Relaxed structures from a DFT study of cyclo[CH2CH2CH2CH2CH2] adsorbed on Si-terminated C49-TiSi2(021) (axes a < c < b)

They can include metastable forms and reference structures, such as a clean host or a free molecule. Learned potentials proposed many of the starting structures, and made any amorphous part.

A slab (C5H10Si60Ti30), relaxed in rev-vdW-DF2 with the first 50 atoms held:
105
Lattice="11.7086 0 0 -1.6479 11.592 0 0 0 27.5" pbc="T T F"
Si 1.822 2.099 6
Si 10.859 4.418 6
Si 8.188 6.736 6
Si 5.517 9.055 6
Si 2.845 11.373 6
Si 8.806 2.053 6.371
Si 6.135 4.371 6.371
Si 3.464 6.689 6.371
Si 0.793 9.008 6.371
Si 9.83 11.326 6.371
Ti 7.108 0.096 7.026
Ti 4.437 2.414 7.026
Ti 1.766 4.732 7.026
Ti -0.906 7.051 7.026
Ti 8.132 9.369 7.026
Ti 11.299 2.226 7.299
Ti 8.627 4.544 7.299
Ti 5.956 6.863 7.299
Ti 3.285 9.181 7.299
Ti 0.614 11.499 7.299
Si 9.6 0.269 7.954
Si 6.929 2.587 7.954
Si 4.258 4.906 7.954
Si 1.586 7.224 7.954
Si -1.085 9.543 7.954
Si 4.876 0.222 8.325
Si 2.205 2.541 8.325
Si -0.466 4.859 8.325
Si 8.571 7.177 8.325
Si 5.9 9.496 8.325
Si 0.732 0.844 9.162
Si 9.77 3.162 9.162
Si 7.098 5.481 9.162
Si 4.427 7.799 9.162
Si 1.756 10.117 9.162
Si 7.717 0.797 9.533
Si 5.045 3.115 9.533
Si 2.374 5.434 9.533
Si -0.297 7.752 9.533
Si 8.74 10.07 9.533
Ti 3.347 1.158 10.188
Ti 0.676 3.477 10.188
Ti 9.713 5.795 10.188
Ti 7.042 8.114 10.188
Ti 4.371 10.432 10.188
Ti 10.209 0.97 10.46
Ti 7.538 3.289 10.46
Ti 4.866 5.607 10.46
Ti 2.195 7.926 10.46
Ti -0.476 10.244 10.46
Si 5.844 1.337 11.136
Si 3.174 3.655 11.135
Si 0.501 5.974 11.134
Si 9.538 8.294 11.135
Si 6.867 10.61 11.136
Si 1.149 1.323 11.516
Si 10.186 3.642 11.516
Si 7.514 5.96 11.516
Si 4.844 8.279 11.516
Si 2.172 10.598 11.517
Si 8.715 1.946 12.323
Si 6.044 4.266 12.327
Si 3.373 6.584 12.327
Si 0.702 8.903 12.327
Si 9.739 11.221 12.327
Si 3.924 1.825 12.813
Si 1.258 4.142 12.809
Si 10.289 6.466 12.806
Si 7.62 8.778 12.815
Si 4.948 11.097 12.814
Ti 11.249 2.172 13.338
Ti 8.581 4.488 13.336
Ti 5.908 6.807 13.339
Ti 3.236 9.126 13.338
Ti 0.565 11.445 13.34
Ti 6.46 2.048 13.614
Ti 3.79 4.367 13.615
Ti 1.118 6.684 13.611
Ti 10.156 9.003 13.615
Ti 7.485 11.32 13.615
Si -0.549 4.768 14.346
Si 4.793 0.127 14.367
Si 2.124 2.447 14.368
Si 8.492 7.08 14.369
Si 5.817 9.4 14.367
Si 8.882 2.14 14.639
Si 6.217 4.462 14.645
Si 3.542 6.781 14.643
Si 0.872 9.098 14.644
Si 9.91 11.418 14.645
H -0.363 2.577 16.754
H 9.155 4.152 16.855
H 0.915 4.528 17.267
H 10.683 5.917 17.291
C -0.33 2.803 17.836
C 9.44 4.213 17.922
H 9.323 2.005 18.034
C 0.202 4.234 18.054
C 10.655 5.153 18.084
H 0.302 2.033 18.304
C 9.948 2.841 18.386
H 8.552 4.561 18.471
H 0.743 4.296 19.011
H 10.596 5.694 19.04
H 9.965 2.798 19.489

A slab (C5H10Si60Ti30), relaxed in rev-vdW-DF2 with the first 50 atoms held:
105
Lattice="11.7086 0 0 -1.6479 11.592 0 0 0 27.5" pbc="T T F"
Si 1.822 2.099 6
Si 10.859 4.418 6
Si 8.188 6.736 6
Si 5.517 9.055 6
Si 2.845 11.373 6
Si 8.806 2.053 6.371
Si 6.135 4.371 6.371
Si 3.464 6.689 6.371
Si 0.793 9.008 6.371
Si 9.83 11.326 6.371
Ti 7.108 0.096 7.026
Ti 4.437 2.414 7.026
Ti 1.766 4.732 7.026
Ti -0.906 7.051 7.026
Ti 8.132 9.369 7.026
Ti 11.299 2.226 7.299
Ti 8.627 4.544 7.299
Ti 5.956 6.863 7.299
Ti 3.285 9.181 7.299
Ti 0.614 11.499 7.299
Si 9.6 0.269 7.954
Si 6.929 2.587 7.954
Si 4.258 4.906 7.954
Si 1.586 7.224 7.954
Si -1.085 9.543 7.954
Si 4.876 0.222 8.325
Si 2.205 2.541 8.325
Si -0.466 4.859 8.325
Si 8.571 7.177 8.325
Si 5.9 9.496 8.325
Si 0.732 0.844 9.162
Si 9.77 3.162 9.162
Si 7.098 5.481 9.162
Si 4.427 7.799 9.162
Si 1.756 10.117 9.162
Si 7.717 0.797 9.533
Si 5.045 3.115 9.533
Si 2.374 5.434 9.533
Si -0.297 7.752 9.533
Si 8.74 10.07 9.533
Ti 3.347 1.158 10.188
Ti 0.676 3.477 10.188
Ti 9.713 5.795 10.188
Ti 7.042 8.114 10.188
Ti 4.371 10.432 10.188
Ti 10.209 0.97 10.46
Ti 7.538 3.289 10.46
Ti 4.866 5.607 10.46
Ti 2.195 7.926 10.46
Ti -0.476 10.244 10.46
Si 5.844 1.336 11.134
Si 3.171 3.658 11.134
Si 0.501 5.973 11.136
Si 9.54 8.291 11.134
Si 6.867 10.611 11.135
Si 1.149 1.324 11.516
Si 10.186 3.642 11.516
Si 7.515 5.961 11.516
Si 4.844 8.279 11.516
Si 2.173 10.597 11.516
Si 8.716 1.948 12.327
Si 6.044 4.267 12.327
Si 3.373 6.584 12.326
Si 0.701 8.903 12.325
Si 9.74 11.222 12.327
Si 3.923 1.831 12.801
Si 1.254 4.141 12.815
Si 10.291 6.461 12.814
Si 7.624 8.779 12.805
Si 4.95 11.097 12.816
Ti 11.25 2.17 13.339
Ti 8.579 4.489 13.338
Ti 5.908 6.808 13.339
Ti 3.237 9.127 13.339
Ti 0.567 11.444 13.338
Ti 6.459 2.049 13.611
Ti 3.79 4.366 13.614
Ti 1.118 6.685 13.614
Ti 10.154 9.003 13.613
Ti 7.486 11.32 13.613
Si 4.782 0.14 14.348
Si 2.127 2.442 14.367
Si -0.55 4.764 14.367
Si 8.486 7.084 14.366
Si 5.83 9.39 14.357
Si 8.884 2.143 14.643
Si 6.215 4.462 14.644
Si 3.543 6.777 14.643
Si 0.868 9.098 14.642
Si 9.911 11.418 14.644
H 3.378 9.372 16.572
H 5.214 11.353 16.709
H 1.922 11.134 17.129
H 5.166 1.261 17.546
H 5.523 9.115 17.684
C 3.357 9.554 17.664
C 5.029 11.268 17.795
C 2.603 10.872 17.957
H 2.881 8.673 18.122
C 4.792 9.796 18.149
C 5.348 0.364 18.157
H 7.545 0.117 18.307
H 1.978 10.777 18.857
H 5.37 0.69 19.209
H 4.855 9.653 19.242

A slab (C5H10Si60Ti30), relaxed in rev-vdW-DF2 with the first 50 atoms held:
105
Lattice="11.7086 0 0 -1.6479 11.592 0 0 0 27.5" pbc="T T F"
Si 1.822 2.099 6
Si 10.859 4.418 6
Si 8.188 6.736 6
Si 5.517 9.055 6
Si 2.845 11.373 6
Si 8.806 2.053 6.371
Si 6.135 4.371 6.371
Si 3.464 6.689 6.371
Si 0.793 9.008 6.371
Si 9.83 11.326 6.371
Ti 7.108 0.096 7.026
Ti 4.437 2.414 7.026
Ti 1.766 4.732 7.026
Ti -0.906 7.051 7.026
Ti 8.132 9.369 7.026
Ti 11.299 2.226 7.299
Ti 8.627 4.544 7.299
Ti 5.956 6.863 7.299
Ti 3.285 9.181 7.299
Ti 0.614 11.499 7.299
Si 9.6 0.269 7.954
Si 6.929 2.587 7.954
Si 4.258 4.906 7.954
Si 1.586 7.224 7.954
Si -1.085 9.543 7.954
Si 4.876 0.222 8.325
Si 2.205 2.541 8.325
Si -0.466 4.859 8.325
Si 8.571 7.177 8.325
Si 5.9 9.496 8.325
Si 0.732 0.844 9.162
Si 9.77 3.162 9.162
Si 7.098 5.481 9.162
Si 4.427 7.799 9.162
Si 1.756 10.117 9.162
Si 7.717 0.797 9.533
Si 5.045 3.115 9.533
Si 2.374 5.434 9.533
Si -0.297 7.752 9.533
Si 8.74 10.07 9.533
Ti 3.347 1.158 10.188
Ti 0.676 3.477 10.188
Ti 9.713 5.795 10.188
Ti 7.042 8.114 10.188
Ti 4.371 10.432 10.188
Ti 10.209 0.97 10.46
Ti 7.538 3.289 10.46
Ti 4.866 5.607 10.46
Ti 2.195 7.926 10.46
Ti -0.476 10.244 10.46
Si 5.843 1.339 11.135
Si 3.172 3.655 11.137
Si 0.504 5.973 11.134
Si 9.537 8.293 11.134
Si 6.868 10.61 11.135
Si 1.149 1.324 11.516
Si 10.186 3.642 11.516
Si 7.515 5.961 11.516
Si 4.844 8.279 11.516
Si 2.173 10.598 11.516
Si 8.716 1.949 12.327
Si 6.045 4.266 12.326
Si 3.373 6.585 12.326
Si 0.703 8.903 12.327
Si 9.739 11.222 12.327
Si 3.925 1.824 12.814
Si 1.253 4.143 12.815
Si 10.297 6.46 12.802
Si 7.619 8.781 12.816
Si 4.947 11.102 12.806
Ti 11.251 2.171 13.339
Ti 8.579 4.491 13.338
Ti 5.909 6.808 13.339
Ti 3.238 9.126 13.339
Ti 0.566 11.444 13.338
Ti 6.461 2.047 13.614
Ti 3.79 4.367 13.615
Ti 1.118 6.685 13.614
Ti 10.157 9.002 13.611
Ti 7.483 11.324 13.613
Si 8.502 7.074 14.349
Si 4.796 0.126 14.366
Si 2.122 2.445 14.367
Si -0.553 4.768 14.367
Si 5.808 9.412 14.36
Si 8.886 2.146 14.645
Si 6.215 4.46 14.643
Si 3.542 6.78 14.643
Si 0.872 9.1 14.644
Si 9.909 11.416 14.643
H 6.172 7.039 16.594
H 7.898 9.105 16.766
H 8.085 5.779 17.155
H 9.591 7.581 17.551
C 6.346 7.019 17.686
H 5.643 9.114 17.749
C 7.84 8.887 17.848
C 7.744 6.427 17.979
H 5.527 6.431 18.128
C 8.69 7.646 18.18
C 6.41 8.464 18.199
H 8.174 9.792 18.378
H 7.722 5.798 18.882
H 9.031 7.692 19.226
H 6.265 8.486 19.293

A slab (C5H10Si60Ti30), relaxed in rev-vdW-DF2 with the first 50 atoms held:
105
Lattice="11.7086 0 0 -1.6479 11.592 0 0 0 27.5" pbc="T T F"
Si 1.822 2.099 6
Si 10.859 4.418 6
Si 8.188 6.736 6
Si 5.517 9.055 6
Si 2.845 11.373 6
Si 8.806 2.053 6.371
Si 6.135 4.371 6.371
Si 3.464 6.689 6.371
Si 0.793 9.008 6.371
Si 9.83 11.326 6.371
Ti 7.108 0.096 7.026
Ti 4.437 2.414 7.026
Ti 1.766 4.732 7.026
Ti -0.906 7.051 7.026
Ti 8.132 9.369 7.026
Ti 11.299 2.226 7.299
Ti 8.627 4.544 7.299
Ti 5.956 6.863 7.299
Ti 3.285 9.181 7.299
Ti 0.614 11.499 7.299
Si 9.6 0.269 7.954
Si 6.929 2.587 7.954
Si 4.258 4.906 7.954
Si 1.586 7.224 7.954
Si -1.085 9.543 7.954
Si 4.876 0.222 8.325
Si 2.205 2.541 8.325
Si -0.466 4.859 8.325
Si 8.571 7.177 8.325
Si 5.9 9.496 8.325
Si 0.732 0.844 9.162
Si 9.77 3.162 9.162
Si 7.098 5.481 9.162
Si 4.427 7.799 9.162
Si 1.756 10.117 9.162
Si 7.717 0.797 9.533
Si 5.045 3.115 9.533
Si 2.374 5.434 9.533
Si -0.297 7.752 9.533
Si 8.74 10.07 9.533
Ti 3.347 1.158 10.188
Ti 0.676 3.477 10.188
Ti 9.713 5.795 10.188
Ti 7.042 8.114 10.188
Ti 4.371 10.432 10.188
Ti 10.209 0.97 10.46
Ti 7.538 3.289 10.46
Ti 4.866 5.607 10.46
Ti 2.195 7.926 10.46
Ti -0.476 10.244 10.46
Si 5.844 1.337 11.136
Si 3.173 3.655 11.136
Si 0.503 5.973 11.135
Si 9.538 8.292 11.132
Si 6.867 10.612 11.135
Si 1.149 1.324 11.516
Si 10.186 3.641 11.516
Si 7.513 5.959 11.515
Si 4.843 8.278 11.516
Si 2.172 10.597 11.517
Si 8.715 1.948 12.327
Si 6.042 4.263 12.323
Si 3.373 6.584 12.327
Si 0.702 8.902 12.326
Si 9.738 11.222 12.327
Si 3.924 1.823 12.813
Si 1.252 4.142 12.814
Si 10.296 6.459 12.806
Si 7.617 8.784 12.807
Si 4.948 11.096 12.813
Ti 11.25 2.17 13.34
Ti 8.578 4.49 13.337
Ti 5.91 6.806 13.338
Ti 3.237 9.125 13.34
Ti 0.564 11.443 13.338
Ti 6.461 2.045 13.616
Ti 3.787 4.366 13.616
Ti 1.118 6.684 13.615
Ti 10.155 9.002 13.607
Ti 7.484 11.321 13.615
Si 8.491 7.083 14.342
Si 4.793 0.125 14.366
Si 2.121 2.444 14.367
Si -0.549 4.766 14.368
Si 5.818 9.401 14.368
Si 8.886 2.144 14.644
Si 6.21 4.456 14.638
Si 3.544 6.781 14.644
Si 0.869 9.098 14.644
Si 9.908 11.414 14.644
H 6.396 6.762 16.745
H 8.459 5.004 16.769
H 8.042 8.403 17.237
H 9.86 6.859 17.312
C 8.456 5.247 17.848
C 6.637 6.813 17.823
H 6.335 4.624 17.944
C 7.916 7.653 18.034
C 9.093 6.636 18.071
C 7.007 5.41 18.323
H 5.755 7.238 18.326
H 8.998 4.438 18.36
H 9.595 6.669 19.05
H 7.858 8.207 18.983
H 6.964 5.377 19.425

A slab (C5H10Si60Ti30), relaxed in rev-vdW-DF2 with the first 50 atoms held:
105
Lattice="11.7086 0 0 -1.6479 11.592 0 0 0 27.5" pbc="T T F"
Si 1.822 2.099 6
Si 10.859 4.418 6
Si 8.188 6.736 6
Si 5.517 9.055 6
Si 2.845 11.373 6
Si 8.806 2.053 6.371
Si 6.135 4.371 6.371
Si 3.464 6.689 6.371
Si 0.793 9.008 6.371
Si 9.83 11.326 6.371
Ti 7.108 0.096 7.026
Ti 4.437 2.414 7.026
Ti 1.766 4.732 7.026
Ti -0.906 7.051 7.026
Ti 8.132 9.369 7.026
Ti 11.299 2.226 7.299
Ti 8.627 4.544 7.299
Ti 5.956 6.863 7.299
Ti 3.285 9.181 7.299
Ti 0.614 11.499 7.299
Si 9.6 0.269 7.954
Si 6.929 2.587 7.954
Si 4.258 4.906 7.954
Si 1.586 7.224 7.954
Si -1.085 9.543 7.954
Si 4.876 0.222 8.325
Si 2.205 2.541 8.325
Si -0.466 4.859 8.325
Si 8.571 7.177 8.325
Si 5.9 9.496 8.325
Si 0.732 0.844 9.162
Si 9.77 3.162 9.162
Si 7.098 5.481 9.162
Si 4.427 7.799 9.162
Si 1.756 10.117 9.162
Si 7.717 0.797 9.533
Si 5.045 3.115 9.533
Si 2.374 5.434 9.533
Si -0.297 7.752 9.533
Si 8.74 10.07 9.533
Ti 3.347 1.158 10.188
Ti 0.676 3.477 10.188
Ti 9.713 5.795 10.188
Ti 7.042 8.114 10.188
Ti 4.371 10.432 10.188
Ti 10.209 0.97 10.46
Ti 7.538 3.289 10.46
Ti 4.866 5.607 10.46
Ti 2.195 7.926 10.46
Ti -0.476 10.244 10.46
Si 5.845 1.337 11.135
Si 3.173 3.655 11.133
Si 0.5 5.976 11.135
Si 9.538 8.292 11.136
Si 6.868 10.611 11.136
Si 1.149 1.324 11.516
Si 10.186 3.642 11.516
Si 7.515 5.96 11.516
Si 4.843 8.279 11.516
Si 2.172 10.597 11.516
Si 8.716 1.948 12.328
Si 6.045 4.266 12.327
Si 3.373 6.585 12.327
Si 0.702 8.903 12.327
Si 9.738 11.22 12.323
Si 3.93 1.823 12.808
Si 1.252 4.148 12.806
Si 10.292 6.46 12.815
Si 7.619 8.779 12.814
Si 4.948 11.099 12.813
Ti 11.253 2.17 13.338
Ti 8.58 4.488 13.339
Ti 5.908 6.808 13.338
Ti 3.236 9.127 13.339
Ti 0.564 11.447 13.338
Ti 6.462 2.049 13.615
Ti 3.789 4.366 13.611
Ti 1.119 6.685 13.615
Ti 10.156 9.002 13.614
Ti 7.483 11.322 13.614
Si 2.124 2.45 14.344
Si 4.795 0.129 14.369
Si -0.546 4.763 14.369
Si 8.488 7.082 14.367
Si 5.816 9.401 14.367
Si 8.888 2.144 14.645
Si 6.214 4.463 14.643
Si 3.544 6.78 14.644
Si 0.872 9.101 14.645
Si 9.906 11.413 14.638
H 2.203 0.344 16.74
H 0.125 2.078 16.764
H 3.538 2.24 17.253
H 1.71 3.769 17.334
C 2.208 0.581 17.82
C 0.357 2.108 17.845
H -1.547 11.502 17.928
C 2.818 1.982 18.044
C 1.615 2.969 18.084
C 0.761 0.705 18.314
H 1.127 11.372 18.319
H 11.172 2.501 18.353
H 3.37 2.01 18.996
H 1.557 3.459 19.068
H 0.73 0.65 19.416
